Relaxed structures from a DFT study of C at the asymmetric 52.2° grain boundary (3 -4 0)/(2 -11 10) (Σ75) in fcc Rh

They can include metastable forms and reference structures, such as a clean host or a free molecule. Learned potentials proposed many of the starting structures, and made any amorphous part.

A form of the boundary (C4Rh234), relaxed in r2SCAN:
238
Lattice="9.6897 0 -0.0072 2.2361 11.1804 -0.0109 4.6396 2.9962 30.3752" pbc="T T T"
Rh 3.544 0.261 0.191
Rh 4.29 3.99 0.193
Rh 5.023 7.709 0.182
Rh 0.934 0.782 0.576
Rh 1.678 4.508 0.58
Rh 2.425 8.236 0.566
Rh 8.009 1.302 0.94
Rh 9.498 8.754 0.923
Rh 8.762 5.041 0.958
Rh 5.41 1.828 1.328
Rh 6.15 5.563 1.335
Rh 6.883 9.271 1.329
Rh 2.8 2.351 1.711
Rh 3.537 6.067 1.701
Rh 4.289 9.807 1.719
Rh 9.87 2.87 2.087
Rh 10.623 6.602 2.085
Rh 11.366 10.318 2.076
Rh 7.269 3.4 2.476
Rh 8.006 7.132 2.477
Rh 8.749 10.829 2.452
Rh 4.661 3.92 2.847
Rh 6.148 11.377 2.841
Rh 5.387 7.631 2.854
Rh 1.307 0.713 3.245
Rh 2.044 4.422 3.238
Rh 2.8 8.161 3.219
Rh 8.372 1.222 3.579
Rh 9.126 4.971 3.609
Rh 9.87 8.675 3.585
Rh 5.791 1.755 4.004
Rh 6.516 5.5 4.009
Rh 7.239 9.205 3.98
Rh 3.189 2.273 4.339
Rh 3.893 5.972 4.384
Rh 4.653 9.772 4.363
Rh 10.209 2.783 4.725
Rh 11.003 6.502 4.729
Rh 11.759 10.232 4.735
Rh 8.368 7.063 5.126
Rh 9.101 10.735 5.072
Rh 7.64 3.345 5.185
Rh 5.08 3.829 5.455
Rh 5.762 7.575 5.542
Rh 6.564 11.333 5.491
Rh 3.196 8.093 5.845
Rh 2.363 4.227 5.992
Rh 1.802 0.797 6.091
Rh 8.721 1.039 6.15
Rh 10.287 8.586 6.217
Rh 9.441 4.951 6.274
Rh 6.87 5.503 6.677
Rh 7.636 9.138 6.68
Rh 6.23 1.756 6.758
Rh 5.122 9.667 6.932
C 2.371 2.398 7.053
Rh 4.273 5.803 7.078
Rh 11.4 6.495 7.335
Rh 10.097 2.759 7.404
Rh 12.214 10.254 7.519
Rh 9.546 10.528 7.629
Rh 8.818 6.965 7.734
Rh 4.062 3.147 7.765
Rh 6.655 11.553 8.073
Rh 7.821 3.898 8.335
Rh 6.302 7.662 8.449
Rh 3.712 7.976 8.378
Rh 8.203 1.405 8.634
Rh 10.776 8.517 8.816
Rh 11.464 4.495 8.888
C 3.756 4.906 8.887
Rh 2.17 1.64 8.97
Rh 5.675 5.145 9.264
Rh 4.665 10.266 9.313
Rh 5.885 2.313 9.47
Rh 8.415 10.899 9.808
Rh 9.202 5.574 9.892
Rh 8.557 8.304 9.861
Rh 9.653 2.946 10.072
Rh 12.175 11.427 10.161
Rh 3.294 6.222 10.358
Rh 3.675 3.467 10.525
Rh 12.569 8.861 10.56
Rh 6.227 11.989 10.702
Rh 6.502 9.322 10.847
Rh 7.339 4.021 10.999
Rh 6.917 6.71 10.951
Rh 7.74 1.351 11.222
Rh 10.29 9.864 11.309
Rh 10.662 7.251 11.36
Rh 11.071 4.613 11.544
Rh 11.47 1.919 11.689
Rh 4.36 10.461 11.933
Rh 4.715 7.782 12.014
Rh 5.119 5.135 12.055
Rh 5.486 2.468 12.173
Rh 8.093 10.973 12.388
Rh 8.823 5.677 12.547
Rh 8.431 8.319 12.5
Rh 9.21 3.012 12.691
Rh 11.798 11.526 12.858
Rh 12.539 6.222 13.069
Rh 12.18 8.878 13.076
Rh 3.23 3.559 13.179
Rh 5.857 12.087 13.381
Rh 6.226 9.429 13.529
Rh 6.594 6.763 13.615
Rh 6.959 4.104 13.695
Rh 7.334 1.443 13.861
Rh 9.939 9.961 14.017
Rh 10.311 7.311 14.111
Rh 10.683 4.653 14.201
Rh 11.061 1.989 14.356
Rh 13.675 10.521 14.553
Rh 4.73 5.194 14.69
Rh 4.361 7.855 14.66
Rh 5.108 2.546 14.862
Rh 7.718 11.069 15.041
Rh 8.466 5.739 15.227
Rh 8.077 8.412 15.154
Rh 8.825 3.083 15.34
Rh 11.435 11.606 15.519
Rh 12.182 6.296 15.721
Rh 11.813 8.957 15.691
Rh 2.868 3.63 15.828
Rh 5.481 12.163 16.025
Rh 5.86 9.498 16.18
Rh 6.232 6.84 16.27
Rh 6.604 4.19 16.364
Rh 9.209 12.708 16.52
Rh 9.584 10.048 16.686
Rh 9.949 7.389 16.766
Rh 10.317 4.722 16.852
Rh 10.686 2.064 17
Rh 13.313 10.592 17.202
Rh 4.363 5.273 17.305
Rh 4.004 7.93 17.312
Rh 4.744 2.625 17.523
Rh 7.333 11.14 17.69
Rh 7.72 8.474 17.834
Rh 8.112 5.832 17.881
Rh 8.45 3.178 17.994
Rh 11.057 11.683 18.208
Rh 11.423 9.016 18.326
Rh 12.183 3.691 18.448
Rh 11.828 6.369 18.367
Rh 5.073 12.233 18.692
Rh 5.472 9.538 18.837
Rh 5.881 6.901 19.021
Rh 6.253 4.288 19.072
Rh 8.803 12.801 19.16
Rh 9.626 7.441 19.43
Rh 9.204 10.13 19.382
Rh 10.041 4.829 19.534
Rh 10.316 2.162 19.679
Rh 3.974 5.29 19.821
Rh 12.868 10.685 19.856
Rh 13.249 7.929 20.023
Rh 4.368 2.724 20.22
Rh 6.89 11.205 20.309
Rh 7.986 5.847 20.521
Rh 7.341 8.578 20.489
Rh 8.128 3.252 20.573
Rh 10.658 11.838 20.911
Rh 11.878 3.885 21.068
Rh 10.868 9.007 21.117
Rh 14.373 12.511 21.411
C 12.787 9.246 21.494
Rh 5.079 9.656 21.493
Rh 5.767 5.634 21.565
Rh 8.34 12.747 21.747
Rh 10.241 6.489 21.932
Rh 12.831 6.175 22.003
Rh 8.722 10.253 22.047
Rh 9.888 2.599 22.308
Rh 7.725 7.187 22.647
Rh 12.481 11.005 22.616
Rh 6.997 3.623 22.752
Rh 4.329 3.897 22.862
Rh 5.143 7.656 23.046
Rh 6.446 11.393 22.977
Rh 12.27 8.348 23.303
C 14.172 11.754 23.328
Rh 11.421 4.485 23.449
Rh 10.313 12.395 23.624
Rh 8.907 5.013 23.701
Rh 9.673 8.648 23.704
Rh 7.102 9.2 24.107
Rh 6.256 5.566 24.165
Rh 7.822 13.113 24.231
Rh 14.741 13.354 24.29
Rh 14.18 9.925 24.389
Rh 13.347 6.059 24.537
Rh 10.781 6.577 24.839
Rh 9.979 2.819 24.89
Rh 11.462 10.322 24.926
Rh 8.903 10.807 25.196
Rh 7.442 3.416 25.309
Rh 8.175 7.089 25.256
Rh 4.784 3.92 25.646
Rh 5.54 7.65 25.652
Rh 6.334 11.368 25.656
Rh 11.89 4.38 26.018
Rh 12.65 8.18 25.997
Rh 13.354 11.878 26.042
Rh 9.304 4.947 26.401
Rh 10.027 8.652 26.372
Rh 10.752 12.396 26.377
Rh 6.673 5.477 26.796
Rh 7.417 9.181 26.772
Rh 8.17 12.93 26.802
Rh 14.499 9.73 27.143
Rh 15.236 13.438 27.136
Rh 13.743 5.991 27.162
Rh 10.395 2.774 27.54
Rh 11.156 6.52 27.527
Rh 11.882 10.232 27.534
Rh 7.794 3.322 27.929
Rh 8.537 7.02 27.904
Rh 9.274 10.751 27.905
Rh 5.177 3.833 28.305
Rh 5.92 7.549 28.296
Rh 6.673 11.282 28.294
Rh 12.254 4.345 28.662
Rh 13.006 8.085 28.68
Rh 13.743 11.801 28.671
Rh 10.393 8.588 29.046
Rh 9.66 4.88 29.052
Rh 11.133 12.324 29.053
Rh 7.781 9.111 29.423
Rh 8.534 12.849 29.441
Rh 7.045 5.398 29.458
Rh 14.118 5.916 29.815
Rh 14.865 9.643 29.801
Rh 15.609 13.369 29.805
Rh 11.52 6.443 30.199
Rh 12.253 10.161 30.188
Rh 12.999 13.89 30.19

A form of the boundary (C4Rh234), relaxed in r2SCAN:
238
Lattice="9.6897 0 -0.0052 2.2361 11.1804 -0.0054 4.8828 2.7271 30.4388" pbc="T T T"
Rh 3.548 0.263 0.196
Rh 4.292 3.99 0.198
Rh 5.026 7.708 0.185
Rh 0.937 0.784 0.574
Rh 1.68 4.51 0.581
Rh 2.422 8.233 0.558
Rh 8.011 1.305 0.942
Rh 9.497 8.752 0.924
Rh 8.764 5.041 0.962
Rh 5.412 1.834 1.331
Rh 6.15 5.555 1.338
Rh 6.886 9.27 1.331
Rh 2.804 2.355 1.717
Rh 3.538 6.066 1.7
Rh 4.289 9.805 1.706
Rh 9.875 2.873 2.095
Rh 10.624 6.598 2.088
Rh 11.366 10.322 2.072
Rh 8.75 10.832 2.441
Rh 7.27 3.406 2.478
Rh 8.001 7.125 2.472
Rh 6.152 11.382 2.84
Rh 4.658 3.922 2.865
Rh 5.387 7.63 2.856
Rh 1.306 0.72 3.23
Rh 2.798 8.16 3.205
Rh 2.048 4.419 3.251
Rh 8.369 1.232 3.569
Rh 9.127 4.967 3.616
Rh 9.879 8.677 3.585
Rh 5.785 1.764 4
Rh 6.518 5.492 4.032
Rh 7.236 9.199 3.981
Rh 4.654 9.757 4.338
Rh 3.176 2.278 4.381
Rh 3.899 5.971 4.384
Rh 11.006 6.499 4.723
Rh 11.759 10.241 4.732
Rh 10.246 2.79 4.756
Rh 8.374 7.048 5.127
Rh 9.093 10.756 5.052
Rh 7.649 3.335 5.184
Rh 5.051 3.817 5.501
Rh 6.541 11.36 5.498
Rh 5.755 7.556 5.559
Rh 3.172 8.11 5.815
Rh 1.72 0.687 5.915
Rh 2.391 4.229 6.021
Rh 8.74 1.08 6.129
Rh 10.288 8.591 6.198
Rh 9.49 4.893 6.308
Rh 7.616 9.156 6.638
Rh 6.248 1.741 6.741
Rh 6.904 5.463 6.698
Rh 5.099 9.72 6.901
Rh 4.276 5.75 7.079
Rh 11.384 6.483 7.322
Rh 10.278 2.664 7.394
Rh 9.543 10.529 7.582
Rh 12.253 10.482 7.648
Rh 8.816 7.001 7.696
Rh 4.158 3.069 7.808
Rh 6.713 11.534 8.076
Rh 7.947 3.763 8.278
Rh 3.694 8.026 8.314
Rh 8.345 1.288 8.649
Rh 6.381 7.705 8.563
Rh 11.701 4.343 8.774
Rh 10.839 8.599 8.774
C 4.843 6.529 8.852
Rh 2.301 1.631 8.989
Rh 5.732 4.854 9.277
Rh 4.79 10.211 9.34
Rh 5.998 2.181 9.458
Rh 9.265 5.503 9.772
Rh 8.516 10.771 9.818
Rh 8.691 8.185 9.917
Rh 9.791 2.824 10.047
C 11.197 5.702 10.114
Rh 12.306 11.34 10.22
Rh 3.488 6.116 10.323
Rh 3.812 3.312 10.494
Rh 12.679 8.795 10.571
Rh 6.347 11.862 10.731
Rh 6.626 9.21 10.894
Rh 7.477 3.891 11.011
Rh 7.042 6.551 10.98
Rh 7.861 1.243 11.236
Rh 10.398 9.768 11.326
Rh 10.796 7.16 11.419
Rh 11.232 4.416 11.618
Rh 11.602 1.795 11.702
Rh 4.828 7.666 12.047
Rh 4.489 10.344 11.969
Rh 5.222 4.986 12.061
Rh 5.61 2.34 12.188
Rh 8.214 10.853 12.411
Rh 8.558 8.187 12.536
Rh 8.924 5.537 12.582
Rh 9.321 2.884 12.709
Rh 11.919 11.408 12.887
Rh 12.692 6.096 13.14
Rh 12.296 8.748 13.091
Rh 3.384 3.424 13.217
Rh 5.988 11.962 13.412
Rh 6.714 6.636 13.636
Rh 6.35 9.304 13.562
Rh 7.085 3.972 13.719
Rh 7.456 1.315 13.888
Rh 10.059 9.84 14.044
Rh 10.436 7.178 14.145
Rh 10.804 4.529 14.23
Rh 11.188 1.863 14.372
Rh 13.795 10.401 14.574
Rh 4.867 5.062 14.723
Rh 4.488 7.732 14.683
Rh 5.237 2.418 14.888
Rh 7.843 10.946 15.074
Rh 8.589 5.613 15.249
Rh 8.203 8.284 15.188
Rh 8.949 2.95 15.363
Rh 11.555 11.478 15.55
Rh 11.925 8.834 15.714
Rh 12.304 6.164 15.754
Rh 2.997 3.495 15.863
Rh 5.604 12.033 16.065
Rh 5.989 9.367 16.208
Rh 6.357 6.718 16.293
Rh 6.733 4.056 16.393
Rh 9.336 12.581 16.549
Rh 9.707 9.924 16.718
Rh 10.078 7.261 16.802
Rh 10.443 4.592 16.875
Rh 10.804 1.934 17.025
Rh 13.408 10.472 17.221
Rh 4.497 5.148 17.346
Rh 4.1 7.8 17.297
Rh 4.873 2.488 17.55
Rh 7.471 11.012 17.729
Rh 8.235 5.709 17.901
Rh 7.868 8.359 17.855
Rh 8.578 3.043 18.027
Rh 11.182 11.556 18.249
Rh 11.964 6.23 18.391
Rh 11.57 8.91 18.376
Rh 12.303 3.553 18.469
Rh 5.19 12.102 18.735
Rh 5.561 9.481 18.82
Rh 5.996 6.736 19.018
Rh 6.394 4.128 19.111
Rh 8.932 12.653 19.202
Rh 9.315 10.005 19.426
Rh 10.166 4.686 19.543
Rh 9.75 7.345 19.457
Rh 10.445 2.034 19.706
Rh 4.113 5.101 19.867
Rh 12.98 10.584 19.943
Rh 13.305 7.78 20.114
Rh 4.486 2.556 20.217
C 5.595 8.195 20.323
Rh 7.001 11.072 20.39
Rh 8.101 5.711 20.521
Rh 8.276 3.125 20.619
Rh 7.527 8.394 20.665
Rh 10.794 11.715 20.979
Rh 12.003 3.685 21.097
Rh 11.06 9.042 21.16
Rh 14.491 12.265 21.448
C 11.95 7.368 21.585
Rh 5.953 5.297 21.663
Rh 5.091 9.553 21.663
Rh 8.447 12.608 21.788
Rh 10.411 6.191 21.874
Rh 13.098 5.87 22.123
Rh 8.845 10.133 22.16
Rh 10.079 2.362 22.362
Rh 12.635 10.827 22.629
Rh 7.976 6.895 22.741
Rh 4.539 3.414 22.79
Rh 7.249 3.367 22.855
Rh 6.515 11.232 23.044
Rh 5.409 7.413 23.115
Rh 12.517 8.146 23.358
Rh 11.694 4.176 23.536
Rh 9.888 8.433 23.739
Rh 10.544 12.156 23.696
Rh 9.176 4.74 23.799
Rh 7.302 9.004 24.129
Rh 6.504 5.306 24.239
Rh 8.052 12.816 24.308
Rh 14.401 9.667 24.416
Rh 15.072 13.209 24.522
Rh 13.621 5.786 24.622
Rh 10.251 2.537 24.939
Rh 11.037 6.34 24.878
Rh 11.741 10.079 24.936
Rh 8.418 6.848 25.311
Rh 9.143 10.561 25.253
Rh 7.699 3.14 25.385
Rh 5.033 3.655 25.705
Rh 5.786 7.397 25.714
Rh 6.546 11.106 25.682
Rh 12.138 4.14 26.099
Rh 12.893 7.925 26.053
Rh 13.616 11.619 26.057
Rh 10.274 8.404 26.406
Rh 11.007 12.132 26.437
Rh 9.556 4.698 26.457
Rh 7.665 8.929 26.821
Rh 6.913 5.219 26.853
Rh 8.424 12.665 26.869
Rh 13.994 5.736 27.232
Rh 14.744 9.477 27.186
Rh 15.486 13.176 27.207
Rh 10.64 2.514 27.597
Rh 11.405 6.266 27.581
Rh 12.134 9.975 27.572
Rh 8.043 3.064 27.996
Rh 8.791 6.771 27.965
Rh 9.523 10.49 27.959
Rh 6.169 7.298 28.35
Rh 6.917 11.023 28.342
Rh 5.426 3.574 28.365
Rh 12.503 4.091 28.731
Rh 13.254 7.83 28.737
Rh 13.988 11.542 28.72
Rh 9.906 4.626 29.106
Rh 10.642 8.341 29.099
Rh 11.38 12.062 29.106
Rh 7.295 5.144 29.514
Rh 8.029 8.856 29.475
Rh 8.782 12.591 29.495
Rh 14.37 5.663 29.879
Rh 15.112 9.386 29.856
Rh 15.856 13.113 29.863
Rh 12.5 9.906 30.239
Rh 13.244 13.633 30.241
Rh 11.767 6.188 30.252

The clean boundary (Rh234), relaxed in r2SCAN:
234
Lattice="9.6897 0 0 2.2361 11.1804 0 4.4983 3.074 30.2242" pbc="T T T"
Rh 3.544 0.262 0.193
Rh 4.291 3.988 0.196
Rh 5.024 7.71 0.181
Rh 0.935 0.782 0.579
Rh 1.678 4.509 0.579
Rh 2.426 8.236 0.562
Rh 8.012 1.302 0.945
Rh 9.499 8.756 0.925
Rh 8.764 5.039 0.962
Rh 5.409 1.83 1.329
Rh 6.149 5.556 1.334
Rh 6.888 9.274 1.332
Rh 2.801 2.351 1.716
Rh 3.537 6.065 1.703
Rh 4.29 9.809 1.714
Rh 9.872 2.871 2.092
Rh 10.623 6.601 2.083
Rh 11.368 10.32 2.078
Rh 7.269 3.398 2.477
Rh 8.005 7.127 2.468
Rh 8.75 10.839 2.454
Rh 5.389 7.635 2.845
Rh 6.149 11.381 2.841
Rh 4.656 3.915 2.855
Rh 1.307 0.721 3.245
Rh 2.048 4.416 3.247
Rh 2.8 8.163 3.211
Rh 8.368 1.227 3.578
Rh 9.129 4.968 3.612
Rh 9.881 8.678 3.586
Rh 5.783 1.761 4.011
Rh 6.516 5.488 4.001
Rh 7.238 9.205 3.984
Rh 3.173 2.275 4.384
Rh 3.903 5.98 4.366
Rh 4.658 9.767 4.356
Rh 11.015 6.507 4.724
Rh 11.763 10.234 4.737
Rh 10.239 2.78 4.753
Rh 8.375 7.056 5.107
Rh 9.094 10.737 5.074
Rh 7.634 3.348 5.192
Rh 5.04 3.824 5.491
Rh 5.762 7.572 5.525
Rh 6.545 11.34 5.488
Rh 3.2 8.095 5.844
Rh 1.712 0.703 5.987
Rh 2.366 4.27 5.974
Rh 8.736 1.045 6.148
Rh 10.292 8.576 6.206
Rh 9.483 4.925 6.27
Rh 6.853 5.501 6.644
Rh 6.199 1.755 6.739
Rh 7.64 9.123 6.68
Rh 5.124 9.675 6.931
Rh 4.263 5.854 7.033
Rh 10.149 2.729 7.362
Rh 11.427 6.478 7.352
Rh 12.199 10.243 7.52
Rh 9.549 10.524 7.614
Rh 8.826 6.951 7.692
Rh 4.001 3.306 7.797
Rh 6.488 11.746 8.004
Rh 7.793 3.911 8.269
Rh 6.256 7.553 8.354
Rh 3.707 7.97 8.383
Rh 8.132 1.443 8.595
Rh 11.467 4.473 8.84
Rh 10.741 8.491 8.795
Rh 2.14 1.796 8.939
Rh 5.478 5.085 9.223
Rh 4.601 10.376 9.262
Rh 5.812 2.391 9.407
Rh 8.462 8.372 9.742
Rh 8.33 10.978 9.718
Rh 9.159 5.606 9.829
Rh 9.615 2.998 9.984
Rh 12.118 11.486 10.1
Rh 3.234 6.221 10.286
Rh 3.617 3.543 10.425
Rh 12.521 8.915 10.502
Rh 6.161 12.04 10.662
Rh 6.843 6.726 10.819
Rh 6.435 9.38 10.769
Rh 7.291 4.077 10.926
Rh 7.683 1.41 11.155
Rh 10.222 9.919 11.213
Rh 10.597 7.306 11.293
Rh 11.044 4.668 11.448
Rh 11.412 1.962 11.627
Rh 5.042 5.182 11.935
Rh 4.661 7.83 11.931
Rh 4.302 10.511 11.872
Rh 5.427 2.521 12.108
Rh 8.033 11.025 12.308
Rh 8.372 8.372 12.403
Rh 8.765 5.729 12.461
Rh 9.15 3.067 12.618
Rh 11.734 11.574 12.786
Rh 12.478 6.282 12.978
Rh 12.122 8.93 13.009
Rh 3.176 3.606 13.107
Rh 5.802 12.142 13.313
Rh 6.169 9.473 13.448
Rh 6.536 6.813 13.521
Rh 6.899 4.166 13.617
Rh 7.274 1.494 13.785
Rh 9.879 10.011 13.935
Rh 10.25 7.363 14.035
Rh 10.62 4.706 14.124
Rh 11.002 2.04 14.271
Rh 13.617 10.572 14.48
Rh 4.67 5.25 14.598
Rh 4.304 7.907 14.586
Rh 5.055 2.603 14.787
Rh 7.659 11.119 14.962
Rh 8.02 8.459 15.068
Rh 8.404 5.796 15.156
Rh 8.765 3.135 15.262
Rh 11.369 11.651 15.437
Rh 12.12 6.348 15.638
Rh 11.754 9.004 15.626
Rh 2.807 3.682 15.744
Rh 5.422 12.214 15.953
Rh 5.804 9.548 16.101
Rh 6.174 6.891 16.189
Rh 6.545 4.243 16.289
Rh 9.15 12.76 16.44
Rh 9.525 10.089 16.607
Rh 9.888 7.441 16.703
Rh 10.255 4.781 16.777
Rh 10.622 2.112 16.911
Rh 13.249 10.648 17.117
Rh 4.302 5.324 17.215
Rh 3.946 7.972 17.246
Rh 4.69 2.68 17.438
Rh 7.274 11.188 17.606
Rh 8.052 5.882 17.821
Rh 7.659 8.525 17.763
Rh 8.391 3.23 17.916
Rh 10.997 11.733 18.116
Rh 11.763 6.425 18.293
Rh 11.382 9.072 18.289
Rh 12.123 3.743 18.352
Rh 5.012 12.292 18.598
Rh 5.38 9.587 18.776
Rh 5.827 6.948 18.931
Rh 6.202 4.336 19.011
Rh 8.741 12.844 19.07
Rh 9.133 10.177 19.298
Rh 9.582 7.528 19.405
Rh 9.989 4.875 19.455
Rh 10.263 2.214 19.562
Rh 3.903 5.339 19.722
Rh 12.807 10.712 19.799
Rh 13.19 8.033 19.938
Rh 4.306 2.768 20.125
Rh 6.809 11.256 20.241
Rh 7.265 8.648 20.395
Rh 8.094 3.276 20.506
Rh 7.962 5.882 20.482
Rh 10.612 11.863 20.817
Rh 11.823 3.879 20.962
Rh 10.946 9.169 21.001
Rh 14.284 12.458 21.285
Rh 5.683 5.764 21.429
Rh 4.957 9.782 21.384
Rh 8.292 12.812 21.629
Rh 12.717 6.285 21.841
Rh 10.168 6.702 21.87
Rh 8.631 10.343 21.955
Rh 9.936 2.508 22.22
Rh 12.423 10.948 22.428
Rh 7.599 7.304 22.532
Rh 6.875 3.731 22.61
Rh 4.225 4.011 22.704
Rh 4.997 7.777 22.872
Rh 6.275 11.526 22.862
Rh 12.161 8.401 23.191
Rh 11.3 4.579 23.293
Rh 8.784 5.131 23.544
Rh 10.225 12.499 23.485
Rh 9.571 8.753 23.58
Rh 6.132 5.679 24.018
Rh 6.941 9.329 23.955
Rh 7.688 13.21 24.076
Rh 14.058 9.984 24.25
Rh 14.712 13.551 24.237
Rh 13.224 6.16 24.381
Rh 9.879 2.914 24.737
Rh 10.662 6.683 24.7
Rh 11.384 10.43 24.733
Rh 8.79 10.906 25.032
Rh 8.049 7.198 25.117
Rh 7.33 3.518 25.15
Rh 4.661 4.021 25.487
Rh 5.409 7.747 25.5
Rh 6.185 11.475 25.471
Rh 13.251 11.979 25.84
Rh 11.766 4.488 25.868
Rh 12.521 8.275 25.859
Rh 9.186 5.05 26.241
Rh 9.908 8.766 26.223
Rh 10.641 12.494 26.213
Rh 6.543 5.576 26.638
Rh 7.295 9.286 26.613
Rh 8.056 13.027 26.647
Rh 13.624 6.091 27.014
Rh 14.376 9.838 26.978
Rh 15.117 13.534 26.979
Rh 10.275 2.874 27.383
Rh 11.035 6.62 27.379
Rh 11.768 10.34 27.37
Rh 9.155 10.857 27.747
Rh 7.674 3.415 27.77
Rh 8.419 7.127 27.757
Rh 5.056 3.934 28.146
Rh 5.801 7.654 28.142
Rh 6.552 11.384 28.132
Rh 12.134 4.445 28.511
Rh 12.887 8.189 28.521
Rh 13.623 11.903 28.509
Rh 9.536 4.98 28.892
Rh 10.275 8.698 28.89
Rh 11.015 12.425 28.895
Rh 6.926 5.499 29.3
Rh 7.66 9.215 29.262
Rh 8.412 12.952 29.279
Rh 14.746 9.746 29.645
Rh 15.489 13.472 29.646
Rh 13.998 6.018 29.662
Rh 11.4 6.544 30.044
Rh 12.133 10.267 30.028
Rh 12.88 13.992 30.031

The guest in the perfect crystal (CRh144), relaxed in r2SCAN:
145
Lattice="13.9644 0 0 0.2586 13.962 0 6.465 -7.1031 10.1367" pbc="T T T"
Rh 14.188 13.922 0.006
Rh 9.051 12.504 0.146
Rh 11.626 13.229 0.074
Rh 6.466 11.773 0.215
Rh 3.878 11.05 0.284
Rh 12.67 9.594 0.425
Rh 1.291 10.318 0.355
Rh 10.085 8.868 0.495
Rh 4.92 7.422 0.639
Rh 7.501 8.143 0.563
Rh 2.337 6.698 0.716
Rh 11.113 5.237 0.848
Rh 13.697 5.966 0.787
Rh 8.536 4.503 0.918
Rh 5.965 3.775 0.984
Rh 3.429 3.069 1.125
Rh 12.137 1.583 1.196
Rh 14.673 2.304 1.2
Rh 6.989 0.125 1.344
Rh 9.566 0.857 1.273
Rh 4.405 -0.604 1.421
Rh 2.06 12.625 1.492
Rh 10.859 11.178 1.623
Rh 13.44 11.898 1.557
Rh 8.275 10.452 1.692
Rh 3.104 9.001 1.834
Rh 5.689 9.726 1.762
Rh 14.481 8.275 1.906
Rh 9.31 6.816 2.042
Rh 11.894 7.546 1.973
Rh 6.728 6.089 2.116
Rh 4.142 5.374 2.19
Rh 12.921 3.916 2.329
Rh 15.51 4.663 2.294
Rh 10.341 3.176 2.397
Rh 5.182 1.705 2.545
Rh 7.763 2.445 2.469
Rh 13.959 0.246 2.685
Rh 2.592 0.964 2.651
Rh 8.792 -1.196 2.819
Rh 11.374 -0.469 2.751
Rh 6.207 -1.926 2.889
Rh 15.257 10.579 3.032
Rh 3.879 11.308 2.962
Rh 12.671 9.853 3.102
Rh 7.497 8.4 3.238
Rh 10.086 9.127 3.169
Rh 4.915 7.674 3.314
Rh 16.295 6.953 3.389
Rh 11.118 5.488 3.522
Rh 13.702 6.223 3.458
Rh 8.534 4.758 3.591
Rh 3.36 3.302 3.749
Rh 5.949 4.03 3.664
Rh 14.743 2.577 3.818
Rh 9.569 1.12 3.945
Rh 12.153 1.849 3.873
Rh 6.985 0.391 4.016
Rh 4.4 -0.343 4.092
Rh 13.186 -1.797 4.229
Rh 15.77 -1.073 4.163
Rh 10.606 -2.522 4.294
Rh 5.687 9.986 4.434
Rh 8.275 10.713 4.357
Rh 17.066 9.256 4.509
Rh 11.897 7.798 4.646
Rh 14.482 8.528 4.582
Rh 9.308 7.069 4.709
Rh 6.722 6.341 4.785
Rh 15.518 4.89 4.94
Rh 4.139 5.618 4.864
Rh 12.929 4.161 5.002
Rh 7.759 2.703 5.14
Rh 10.344 3.431 5.067
Rh 5.175 1.973 5.215
Rh 16.551 1.246 5.292
Rh 11.381 -0.206 5.42
Rh 13.962 0.519 5.355
Rh 8.797 -0.93 5.486
Rh 17.582 -2.394 5.633
Rh 6.203 -1.66 5.557
Rh 14.998 -3.123 5.704
Rh 12.414 -3.852 5.776
Rh 10.083 9.382 5.831
Rh 7.502 8.657 5.9
Rh 4.912 7.929 5.985
Rh 13.708 6.471 6.127
Rh 16.292 7.201 6.058
Rh 11.123 5.736 6.191
Rh 5.946 4.285 6.335
Rh 8.531 5.006 6.26
Rh 17.329 3.559 6.411
Rh 12.155 2.106 6.547
Rh 14.74 2.832 6.48
Rh 9.569 1.38 6.617
Rh 6.983 0.651 6.687
Rh 15.775 -0.807 6.83
Rh 18.36 -0.077 6.76
Rh 13.194 -1.534 6.898
Rh 8.011 -2.967 6.998
Rh 10.608 -2.249 6.964
Rh 5.421 -3.708 7.104
Rh 16.805 -4.448 7.18
Rh 11.905 8.043 7.319
Rh 14.485 8.783 7.252
Rh 9.316 7.296 7.355
Rh 18.097 5.87 7.533
Rh 6.719 6.585 7.458
Rh 15.516 5.143 7.607
Rh 10.345 3.684 7.743
Rh 12.932 4.413 7.675
Rh 7.757 2.958 7.815
Rh 5.172 2.233 7.887
Rh 13.967 0.781 8.026
Rh 16.551 1.507 7.957
Rh 11.385 0.061 8.092
Rh 6.198 -1.399 8.228
Rh 8.802 -0.666 8.157
Rh 17.578 -2.128 8.305
Rh 9.894 -4.307 8.449
Rh 15.001 -2.86 8.376
Rh 7.174 -5.072 8.523
Rh 12.431 -3.586 8.453
Rh 18.602 -5.778 8.665
Rh 16.29 7.456 8.73
Rh 13.713 6.722 8.801
Rh 8.525 5.261 8.933
Rh 11.129 5.994 8.862
Rh 19.906 4.537 9.01
Rh 17.324 3.816 9.085
Rh 12.156 2.365 9.224
Rh 14.741 3.091 9.154
Rh 9.57 1.641 9.294
Rh 18.36 0.186 9.434
Rh 6.984 0.909 9.365
Rh 15.775 -0.545 9.503
Rh 10.637 -1.963 9.643
Rh 13.2 -1.27 9.575
Rh 7.993 -2.637 9.708
Rh 19.349 -3.442 9.785
Rh 14.233 -4.918 9.929
C 8.534 -4.553 9.893
Rh 16.799 -4.188 9.857
Rh 11.683 -5.664 10.001
Rh 9.075 -6.469 10.077
